Relaxed structures: In0.4375Al0.25Ga0.3125P/In0.25Ga0.75As0.0625P0.9375 on AlAs(001)

Each layer is strained to the substrate's lattice, and an alloy is one quasirandom cell.

Bulk In0.4375Al0.25Ga0.3125P, strained in its (001) plane (4 Al, 5 Ga, 7 In and 16 P atoms), relaxed in r2SCAN+rVV10:
32
Lattice="8.0115 0 0 0 8.0115 0 0 0 11.2059" pbc="T T T"
Ga 0.032 4.042 0.639
Al 3.971 4.04 0.631
In 0.036 7.978 0.648
In 3.967 7.978 0.646
P 6.016 4.01 1.894
P 1.991 4.124 2.01
P 6.009 0.005 2.102
P 2.001 7.911 2.219
In 1.981 2.064 3.53
In 6.035 2.065 3.529
Al 1.983 5.963 3.527
In 6.033 5.953 3.528
P 3.897 5.89 4.901
P 4.009 2.11 5.02
P 0.112 5.988 4.996
P 0.002 2.004 5.113
Al 0.03 4.03 6.357
Al 3.972 4.038 6.351
Ga 0.038 7.968 6.374
In 3.975 7.971 6.355
P 6.006 4.114 7.593
P 2.001 4.006 7.703
P 6.105 7.904 7.73
P 1.913 0.001 7.837
Ga 1.984 2.054 9.092
In 6.022 2.052 9.077
Ga 1.986 5.962 9.079
Ga 6.025 5.957 9.066
P -0.001 5.903 10.395
P 4.006 5.915 10.37
P 0.104 2.109 10.503
P 3.896 2.097 10.478

Bulk In0.25Ga0.75As0.0625P0.9375, strained in its (001) plane (1 As, 12 Ga, 4 In and 15 P atoms), relaxed in r2SCAN+rVV10:
32
Lattice="8.0115 0 0 0 8.0115 0 0 0 10.9242" pbc="T T T"
Ga 4.018 4.017 0.714
In 7.997 4.027 0.704
In 0.032 7.991 0.667
Ga 3.989 7.994 0.687
P 2.1 0.001 2.132
P 2.108 4.006 2.106
P 5.902 4.017 2.13
As 5.928 8.001 2.159
Ga 2.055 2.022 3.441
Ga 2.058 5.991 3.436
Ga 5.963 2.065 3.481
Ga 5.965 5.949 3.474
P 0.009 2.104 4.713
P 8.01 5.91 4.685
P 4 2.009 4.841
P 4.016 6.002 4.816
Ga 4.01 4.022 6.135
Ga 8.002 4.024 6.118
Ga 4.02 7.995 6.132
In 7.989 7.997 6.121
P 2.012 4.099 7.404
P 5.989 4.007 7.484
P 2.107 7.915 7.485
P 5.896 0.002 7.566
In 2.052 2.027 8.84
Ga 2.054 5.983 8.831
Ga 5.96 5.995 8.847
Ga 5.948 2.019 8.854
P 7.913 2.012 10.137
P 0.009 5.999 10.054
P 4.089 2.018 10.338
P 3.999 5.986 10.256

A superlattice of the two layers (6 Al, 2 As, 24 Ga, 18 In and 46 P atoms), relaxed in r2SCAN:
96
Lattice="8.0115 0 0 0 8.0115 0 0 0 33.1988" pbc="T T T"
Ga 0.036 4.018 0.615
In 0.027 8 0.637
Al 3.976 4.018 0.707
In 3.979 8.002 0.704
P 6.043 4.006 1.912
P 1.972 4.094 2.025
P 6.029 0.006 2.13
P 1.982 7.924 2.224
In 6.051 2.067 3.545
In 6.048 5.95 3.538
Al 1.976 5.96 3.513
In 1.974 2.056 3.554
P 3.896 5.886 4.883
P 4.015 2.107 5.019
P 0.123 5.988 4.995
P 0.005 2.001 5.129
Al 0.035 4.032 6.347
Al 3.977 4.038 6.338
In 3.98 7.964 6.341
Ga 0.044 7.964 6.369
P 6.015 4.115 7.571
P 2.002 4.006 7.679
P 6.113 7.901 7.713
P 1.915 8.009 7.819
Ga 1.987 5.956 9.049
Ga 6.042 5.955 9.039
Ga 1.983 2.056 9.06
In 6.039 2.052 9.051
P 4.015 5.911 10.308
P 3.902 2.098 10.421
P 0.009 5.9 10.379
P 0.114 2.111 10.492
Ga 0.042 4.046 11.84
Al 3.985 4.043 11.761
In 0.047 7.975 11.838
In 3.971 7.972 11.77
P 5.985 4.016 13.058
P 5.985 0.004 13.242
P 2.049 4.139 13.166
P 2.042 7.9 13.371
In 2.05 2.067 14.646
In 5.953 2.058 14.669
Al 2.048 5.964 14.695
In 5.957 5.968 14.68
P 0.099 5.966 16.001
P 0.005 2.038 16.078
P 3.901 5.983 16.198
P 3.987 2.025 16.267
In 0.061 7.989 17.493
Ga 3.941 8.001 17.53
In 0.016 4.023 17.59
Ga 3.976 4.015 17.566
P 5.891 4.015 18.945
As 5.924 8.005 18.95
P 2.089 0.001 19.004
P 2.111 4.007 19
Ga 2.051 2.018 20.301
Ga 5.956 2.061 20.293
Ga 2.054 5.996 20.298
Ga 5.957 5.953 20.283
P 8.005 2.104 21.542
P 7.994 5.913 21.512
P 4.024 6.006 21.643
P 4.007 2.007 21.669
Ga 7.991 4.026 22.938
In 7.978 7.998 22.942
Ga 4.013 4.023 22.953
Ga 4.023 7.995 22.95
P 2.008 4.1 24.214
P 5.985 4.008 24.302
P 2.105 7.916 24.289
P 5.89 0.003 24.38
In 2.051 2.024 25.646
Ga 2.052 5.989 25.635
Ga 5.945 2.016 25.658
Ga 5.954 5.999 25.651
P 0.003 6.013 26.847
P 7.907 1.998 26.933
P 4.091 2.017 27.14
P 4 5.991 27.056
Ga 4.022 4.021 28.425
In 7.987 4.028 28.389
In 0.019 7.989 28.404
Ga 3.991 7.995 28.413
P 2.101 0 29.846
P 2.091 4.006 29.776
P 5.915 4.021 29.832
As 5.918 8 29.905
Ga 2.045 2.042 31.119
Ga 2.047 5.971 31.116
Ga 5.968 2.085 31.199
Ga 5.968 5.931 31.204
P 0.03 2.1 32.415
P 0.023 5.911 32.398
P 3.974 2.107 32.513
P 3.983 5.905 32.499
